Relaxed surfaces of BaCuTeF (P4/nmm)

Miller indices refer to the conventional cell with roughly a = 4.4 Å, c = 9.5 Å. A slab's termination, or an adsorbate's site, needn't be the most stable one. Unless it was free, the lattice is the bulk crystal's, which may come from another functional.

A (114) slab (12 Ba, 12 Cu, 12 F and 12 Te atoms), relaxed in r2SCAN:
48
Lattice="6.253 0 0 0 15.6538 0 0 0 25.7279" pbc="T T F"
Te 0 3.49 7.583
Ba 0 11.517 8.1
F 1.457 13.534 8.212
F 4.796 13.534 8.212
Te 0 7.838 8.3
Ba 0 0.082 8.529
Cu 1.229 5.506 8.625
Cu 5.023 5.506 8.625
Te 3.126 1.207 9.63
Cu 1.306 3.24 9.867
Cu 4.947 3.24 9.867
Ba 3.126 8.783 9.857
F 1.625 11.028 9.959
F 4.628 11.028 9.959
Ba 3.126 13.301 10.242
Te 3.126 5.301 10.322
Te 0 14.274 11.644
Ba 0 6.389 11.704
Cu 1.79 0.711 11.834
Cu 4.463 0.711 11.834
F 1.559 8.538 11.934
F 4.694 8.538 11.934
Te 0 2.738 12.186
Ba 0 10.691 12.181
Ba 3.126 3.8 13.547
Te 3.126 11.753 13.541
F 1.568 5.952 13.794
F 4.685 5.952 13.794
Cu 1.336 13.78 13.894
Cu 4.917 13.78 13.894
Ba 3.126 8.101 14.024
Te 3.126 0.217 14.084
Te 0 9.189 15.406
Ba 0 1.189 15.486
F 1.502 3.462 15.769
F 4.751 3.462 15.769
Ba 0 5.708 15.871
Cu 1.821 11.25 15.861
Cu 4.432 11.25 15.861
Te 0 13.283 16.098
Cu 1.897 8.985 17.103
Cu 4.356 8.985 17.103
Ba 3.126 14.408 17.199
Te 3.126 6.652 17.428
F 1.67 0.957 17.516
F 4.583 0.957 17.516
Ba 3.126 2.973 17.628
Te 3.126 11 18.145
